Relaxed structures from a DFT study of Zn(C2H5)(acac) adsorbed on Ru(0001)

They can include metastable forms and reference structures, such as a clean host or a free molecule. Learned potentials proposed many of the starting structures, and made any amorphous part.

A slab (C7H12O2Ru100Zn), relaxed in rev-vdW-DF2 with the first 50 atoms held:
122
Lattice="13.5531 0 0 -6.7765 11.7373 0 0 0 25" pbc="T T F"
Ru 0 1.565 6
Ru 2.711 1.565 6
Ru 5.421 1.565 6
Ru 8.132 1.565 6
Ru 10.842 1.565 6
Ru -1.355 3.912 6
Ru 1.355 3.912 6
Ru 4.066 3.912 6
Ru 6.777 3.912 6
Ru 9.487 3.912 6
Ru -2.711 6.26 6
Ru 0 6.26 6
Ru 2.711 6.26 6
Ru 5.421 6.26 6
Ru 8.132 6.26 6
Ru -4.066 8.607 6
Ru -1.355 8.607 6
Ru 1.355 8.607 6
Ru 4.066 8.607 6
Ru 6.776 8.607 6
Ru -5.421 10.955 6
Ru -2.711 10.955 6
Ru 0 10.955 6
Ru 2.711 10.955 6
Ru 5.421 10.955 6
Ru 1.355 0.782 8.138
Ru 4.066 0.782 8.138
Ru 6.777 0.782 8.138
Ru 9.487 0.782 8.138
Ru 12.198 0.782 8.138
Ru 0 3.13 8.138
Ru 2.711 3.13 8.138
Ru 5.421 3.13 8.138
Ru 8.132 3.13 8.138
Ru 10.843 3.13 8.138
Ru -1.355 5.477 8.138
Ru 1.355 5.477 8.138
Ru 4.066 5.477 8.138
Ru 6.777 5.477 8.138
Ru 9.487 5.477 8.138
Ru -2.711 7.825 8.138
Ru 0 7.825 8.138
Ru 2.711 7.825 8.138
Ru 5.421 7.825 8.138
Ru 8.132 7.825 8.138
Ru -4.066 10.172 8.138
Ru -1.355 10.172 8.138
Ru 1.355 10.172 8.138
Ru 4.066 10.172 8.138
Ru 6.777 10.172 8.138
Ru -0.007 1.571 10.272
Ru 2.708 1.569 10.269
Ru 5.423 1.567 10.274
Ru 8.132 1.564 10.272
Ru 10.843 1.563 10.28
Ru -1.354 3.911 10.277
Ru 1.354 3.914 10.273
Ru 4.063 3.914 10.273
Ru 6.775 3.911 10.276
Ru 9.49 3.904 10.283
Ru -2.711 6.264 10.256
Ru -0.005 6.261 10.274
Ru 2.707 6.259 10.271
Ru 5.418 6.259 10.27
Ru 8.134 6.253 10.267
Ru -4.063 8.595 10.257
Ru -1.367 8.599 10.277
Ru 1.353 8.608 10.279
Ru 4.062 8.607 10.283
Ru 6.77 8.61 10.271
Ru -5.432 10.963 10.292
Ru -2.699 10.965 10.259
Ru 0.009 10.955 10.289
Ru 2.715 10.952 10.281
Ru 5.426 10.956 10.287
Ru 1.348 0.847 12.35
Ru 4.088 0.82 12.33
Ru 6.784 0.787 12.34
Ru 9.49 0.783 12.341
Ru 12.189 0.794 12.344
Ru -0.003 3.141 12.342
Ru 2.712 3.135 12.337
Ru 5.422 3.138 12.339
Ru 8.134 3.134 12.341
Ru 10.853 3.125 12.342
Ru 6.766 5.437 12.324
Ru 9.486 5.437 12.329
Ru -1.36 5.485 12.339
Ru 1.351 5.481 12.342
Ru 4.056 5.471 12.336
Ru 0.007 7.817 12.339
Ru 2.691 7.821 12.342
Ru 5.374 7.802 12.335
Ru -3.982 10.199 12.312
Ru -1.324 10.207 12.336
Ru 1.375 10.167 12.346
Ru 4.052 10.18 12.338
Ru -2.726 7.845 12.419
Ru 8.107 7.774 12.393
Ru 6.782 10.155 12.401
O -3.488 9.914 14.311
C -3.392 8.527 14.436
C 8.866 7.825 14.512
C 7.529 8.344 14.511
O 7.185 9.671 14.466
H 5.447 7.707 14.652
Zn -5.111 11.232 14.653
H 8.941 6.806 14.91
H 3.957 1.544 15.09
H 6.638 6.446 15.124
C 6.431 7.525 15.145
H -1.391 8.594 15.258
H 1.464 1.885 15.535
H -2.232 7.04 15.517
C -2.363 8.131 15.479
C 1.999 0.997 15.898
C 3.494 1.247 16.05
H 6.296 7.855 16.191
H 4.035 0.357 16.407
H -2.698 8.483 16.474
H 1.529 0.68 16.843
H 3.692 2.069 16.761

A slab (C7H12O2Ru100Zn), relaxed in rev-vdW-DF2 with the first 50 atoms held:
122
Lattice="13.5531 0 0 -6.7765 11.7373 0 0 0 25" pbc="T T F"
Ru 0 1.565 6
Ru 2.711 1.565 6
Ru 5.421 1.565 6
Ru 8.132 1.565 6
Ru 10.842 1.565 6
Ru -1.355 3.912 6
Ru 1.355 3.912 6
Ru 4.066 3.912 6
Ru 6.777 3.912 6
Ru 9.487 3.912 6
Ru -2.711 6.26 6
Ru 0 6.26 6
Ru 2.711 6.26 6
Ru 5.421 6.26 6
Ru 8.132 6.26 6
Ru -4.066 8.607 6
Ru -1.355 8.607 6
Ru 1.355 8.607 6
Ru 4.066 8.607 6
Ru 6.776 8.607 6
Ru -5.421 10.955 6
Ru -2.711 10.955 6
Ru 0 10.955 6
Ru 2.711 10.955 6
Ru 5.421 10.955 6
Ru 1.355 0.782 8.138
Ru 4.066 0.782 8.138
Ru 6.777 0.782 8.138
Ru 9.487 0.782 8.138
Ru 12.198 0.782 8.138
Ru 0 3.13 8.138
Ru 2.711 3.13 8.138
Ru 5.421 3.13 8.138
Ru 8.132 3.13 8.138
Ru 10.843 3.13 8.138
Ru -1.355 5.477 8.138
Ru 1.355 5.477 8.138
Ru 4.066 5.477 8.138
Ru 6.777 5.477 8.138
Ru 9.487 5.477 8.138
Ru -2.711 7.825 8.138
Ru 0 7.825 8.138
Ru 2.711 7.825 8.138
Ru 5.421 7.825 8.138
Ru 8.132 7.825 8.138
Ru -4.066 10.172 8.138
Ru -1.355 10.172 8.138
Ru 1.355 10.172 8.138
Ru 4.066 10.172 8.138
Ru 6.777 10.172 8.138
Ru 0.001 1.555 10.255
Ru 2.712 1.567 10.274
Ru 5.421 1.569 10.271
Ru 8.132 1.569 10.272
Ru 10.841 1.568 10.274
Ru -1.355 3.908 10.276
Ru 1.355 3.908 10.276
Ru 4.067 3.914 10.272
Ru 6.776 3.908 10.273
Ru 9.484 3.915 10.272
Ru -2.715 6.259 10.28
Ru -0.001 6.258 10.284
Ru 2.713 6.26 10.28
Ru 5.414 6.256 10.271
Ru 8.137 6.257 10.271
Ru -4.069 8.611 10.279
Ru -1.353 8.606 10.289
Ru 1.352 8.606 10.287
Ru 4.067 8.611 10.28
Ru 6.776 8.603 10.278
Ru -5.419 10.955 10.272
Ru -2.711 10.955 10.27
Ru -0.002 10.955 10.271
Ru 2.709 10.954 10.271
Ru 5.416 10.954 10.274
Ru 1.361 0.785 12.333
Ru 4.069 0.784 12.34
Ru 6.779 0.784 12.338
Ru 9.486 0.783 12.338
Ru 12.201 0.787 12.338
Ru 0.003 3.078 12.321
Ru 2.724 3.105 12.336
Ru 5.423 3.131 12.342
Ru 8.13 3.13 12.341
Ru 10.827 3.109 12.334
Ru 4.107 5.45 12.329
Ru 6.777 5.481 12.342
Ru 9.448 5.452 12.33
Ru 5.453 7.82 12.331
Ru 8.101 7.823 12.33
Ru -4.08 10.202 12.332
Ru -1.356 10.233 12.329
Ru 1.352 10.232 12.33
Ru 4.076 10.2 12.332
Ru 6.777 10.173 12.335
Ru -1.387 5.445 12.366
Ru 1.387 5.444 12.368
Ru -2.755 7.858 12.391
Ru 0.001 7.864 12.396
Ru 2.756 7.856 12.39
H 3.39 7.829 14.206
H -3.406 7.861 14.197
O -1.45 5.744 14.482
O 1.424 5.734 14.487
C -1.293 7.067 14.516
C 1.271 7.058 14.521
C -0.008 7.712 14.591
Zn -0.015 4.21 14.676
C -2.506 7.833 14.937
C 2.489 7.819 14.941
H -0.005 8.73 14.987
H 12.572 1.204 15.086
H -2.291 8.868 15.224
H 2.28 8.857 15.218
H -2.999 7.287 15.759
H 2.973 7.277 15.771
H 11.393 2.233 15.918
C 12.407 1.811 15.997
H 0.929 2.457 16.211
C -0.081 2.887 16.151
H 12.411 1.111 16.851
H -0.25 3.495 17.056

A slab (C7H12O2Ru100Zn), relaxed in rev-vdW-DF2 with the first 50 atoms held:
122
Lattice="13.5531 0 0 -6.7765 11.7373 0 0 0 25" pbc="T T F"
Ru 0 1.565 6
Ru 2.711 1.565 6
Ru 5.421 1.565 6
Ru 8.132 1.565 6
Ru 10.842 1.565 6
Ru -1.355 3.912 6
Ru 1.355 3.912 6
Ru 4.066 3.912 6
Ru 6.777 3.912 6
Ru 9.487 3.912 6
Ru -2.711 6.26 6
Ru 0 6.26 6
Ru 2.711 6.26 6
Ru 5.421 6.26 6
Ru 8.132 6.26 6
Ru -4.066 8.607 6
Ru -1.355 8.607 6
Ru 1.355 8.607 6
Ru 4.066 8.607 6
Ru 6.776 8.607 6
Ru -5.421 10.955 6
Ru -2.711 10.955 6
Ru 0 10.955 6
Ru 2.711 10.955 6
Ru 5.421 10.955 6
Ru 1.355 0.782 8.138
Ru 4.066 0.782 8.138
Ru 6.777 0.782 8.138
Ru 9.487 0.782 8.138
Ru 12.198 0.782 8.138
Ru 0 3.13 8.138
Ru 2.711 3.13 8.138
Ru 5.421 3.13 8.138
Ru 8.132 3.13 8.138
Ru 10.843 3.13 8.138
Ru -1.355 5.477 8.138
Ru 1.355 5.477 8.138
Ru 4.066 5.477 8.138
Ru 6.777 5.477 8.138
Ru 9.487 5.477 8.138
Ru -2.711 7.825 8.138
Ru 0 7.825 8.138
Ru 2.711 7.825 8.138
Ru 5.421 7.825 8.138
Ru 8.132 7.825 8.138
Ru -4.066 10.172 8.138
Ru -1.355 10.172 8.138
Ru 1.355 10.172 8.138
Ru 4.066 10.172 8.138
Ru 6.777 10.172 8.138
Ru 2.711 1.55 10.259
Ru -0.004 1.58 10.277
Ru 5.423 1.564 10.269
Ru 8.131 1.565 10.273
Ru 10.842 1.568 10.274
Ru -1.355 3.912 10.255
Ru 1.341 3.917 10.257
Ru 4.075 3.916 10.292
Ru 6.782 3.915 10.272
Ru 9.483 3.912 10.276
Ru -2.722 6.262 10.282
Ru -0.01 6.262 10.265
Ru 2.713 6.263 10.271
Ru 5.417 6.255 10.285
Ru 8.128 6.26 10.28
Ru -4.069 8.608 10.272
Ru -1.359 8.611 10.276
Ru 1.353 8.611 10.27
Ru 4.064 8.61 10.283
Ru 6.77 8.603 10.281
Ru -5.427 10.947 10.288
Ru -2.711 10.951 10.274
Ru 0.001 10.957 10.273
Ru 2.71 10.959 10.271
Ru 5.421 10.957 10.279
Ru 1.369 0.737 12.336
Ru 4.087 0.745 12.33
Ru 6.78 0.779 12.338
Ru 9.492 0.784 12.342
Ru 12.187 0.783 12.337
Ru 2.691 3.045 12.311
Ru 5.48 3.099 12.35
Ru 8.142 3.129 12.342
Ru 10.851 3.129 12.339
Ru -1.392 5.5 12.328
Ru 6.788 5.478 12.344
Ru 9.478 5.471 12.342
Ru -2.71 7.821 12.341
Ru 5.432 7.833 12.339
Ru 8.13 7.821 12.341
Ru -0.03 7.855 12.322
Ru 2.709 7.877 12.335
Ru -4.065 10.164 12.339
Ru -1.349 10.166 12.34
Ru 1.353 10.185 12.337
Ru 4.072 10.191 12.34
Ru 6.762 10.159 12.346
Ru 0.023 3.132 12.419
Ru 1.321 5.527 12.393
Ru 4.05 5.481 12.4
O 2.199 2.762 14.31
C 0.951 3.371 14.435
C 0.989 4.844 14.512
O 3.43 5.378 14.466
C 2.108 5.742 14.508
H 2.598 7.865 14.646
Zn 4.152 3.51 14.653
H 0.071 5.288 14.911
H 4.718 0.494 15.07
C 1.948 7.103 15.141
H 0.911 7.464 15.122
H 0.01 1.604 15.257
H 6.305 2.445 15.531
C 0.093 2.678 15.478
H -0.918 3.108 15.514
C 5.267 2.445 15.893
C 4.707 1.036 16.035
H 2.305 7.057 16.186
H 3.667 1.031 16.396
H 0.564 2.794 16.473
H 5.31 0.433 16.738
H 5.238 3.005 16.843

A slab (C7H12O2Ru100Zn), relaxed in rev-vdW-DF2 with the first 50 atoms held:
122
Lattice="13.5531 0 0 -6.7765 11.7373 0 0 0 25" pbc="T T F"
Ru 0 1.565 6
Ru 2.711 1.565 6
Ru 5.421 1.565 6
Ru 8.132 1.565 6
Ru 10.842 1.565 6
Ru -1.355 3.912 6
Ru 1.355 3.912 6
Ru 4.066 3.912 6
Ru 6.777 3.912 6
Ru 9.487 3.912 6
Ru -2.711 6.26 6
Ru 0 6.26 6
Ru 2.711 6.26 6
Ru 5.421 6.26 6
Ru 8.132 6.26 6
Ru -4.066 8.607 6
Ru -1.355 8.607 6
Ru 1.355 8.607 6
Ru 4.066 8.607 6
Ru 6.776 8.607 6
Ru -5.421 10.955 6
Ru -2.711 10.955 6
Ru 0 10.955 6
Ru 2.711 10.955 6
Ru 5.421 10.955 6
Ru 1.355 0.782 8.138
Ru 4.066 0.782 8.138
Ru 6.777 0.782 8.138
Ru 9.487 0.782 8.138
Ru 12.198 0.782 8.138
Ru 0 3.13 8.138
Ru 2.711 3.13 8.138
Ru 5.421 3.13 8.138
Ru 8.132 3.13 8.138
Ru 10.843 3.13 8.138
Ru -1.355 5.477 8.138
Ru 1.355 5.477 8.138
Ru 4.066 5.477 8.138
Ru 6.777 5.477 8.138
Ru 9.487 5.477 8.138
Ru -2.711 7.825 8.138
Ru 0 7.825 8.138
Ru 2.711 7.825 8.138
Ru 5.421 7.825 8.138
Ru 8.132 7.825 8.138
Ru -4.066 10.172 8.138
Ru -1.355 10.172 8.138
Ru 1.355 10.172 8.138
Ru 4.066 10.172 8.138
Ru 6.777 10.172 8.138
Ru -0.012 1.571 10.255
Ru 2.704 1.568 10.276
Ru 5.422 1.568 10.279
Ru 8.135 1.564 10.279
Ru 10.839 1.563 10.272
Ru -1.355 3.916 10.273
Ru 1.356 3.913 10.274
Ru 4.066 3.915 10.272
Ru 6.769 3.908 10.272
Ru 9.482 3.915 10.278
Ru -2.708 6.257 10.28
Ru -0.001 6.261 10.271
Ru 2.713 6.258 10.272
Ru 5.416 6.263 10.272
Ru 8.131 6.269 10.272
Ru -4.069 8.605 10.28
Ru -1.356 8.611 10.287
Ru 1.354 8.608 10.271
Ru 4.068 8.605 10.271
Ru 6.775 8.606 10.272
Ru -5.427 10.957 10.276
Ru -2.714 10.956 10.284
Ru -0.004 10.954 10.288
Ru 2.708 10.954 10.271
Ru 5.421 10.954 10.274
Ru 1.307 0.807 12.32
Ru 9.521 0.778 12.332
Ru 12.198 0.778 12.333
Ru 0.004 3.125 12.339
Ru 10.845 3.128 12.336
Ru 2.699 3.152 12.334
Ru 5.415 3.179 12.329
Ru 8.145 3.158 12.329
Ru -1.336 5.453 12.333
Ru 1.358 5.479 12.338
Ru 4.068 5.479 12.341
Ru 6.781 5.475 12.341
Ru 9.469 5.453 12.329
Ru 0.053 7.793 12.33
Ru 2.712 7.824 12.339
Ru 5.421 7.822 12.341
Ru 8.087 7.806 12.329
Ru 1.409 10.14 12.33
Ru 4.067 10.17 12.339
Ru 6.75 10.173 12.336
Ru 4.056 0.828 12.366
Ru 6.826 0.802 12.394
Ru -2.703 7.771 12.388
Ru -4.109 10.162 12.368
Ru -1.322 10.152 12.393
H 7.17 1.368 14.187
H -3.045 7.242 14.209
O 4.35 0.735 14.479
C -2.647 9.46 14.523
O -3.87 9.987 14.489
C -1.358 11.677 14.512
C -1.441 10.241 14.588
Zn 2.299 0.254 14.673
C 6.689 0.608 14.93
C -2.595 8.024 14.941
H -0.56 9.73 14.981
H 0.252 2.653 15.1
H -1.59 7.684 15.211
H 0.699 11.642 15.225
H 6.462 1.316 15.745
H -3.301 7.877 15.777
H 1.769 3.115 15.891
C 0.875 2.48 15.998
H 0.327 0.379 16.238
C 1.227 1.008 16.159
H 0.301 2.858 16.862
H 1.845 0.836 17.057
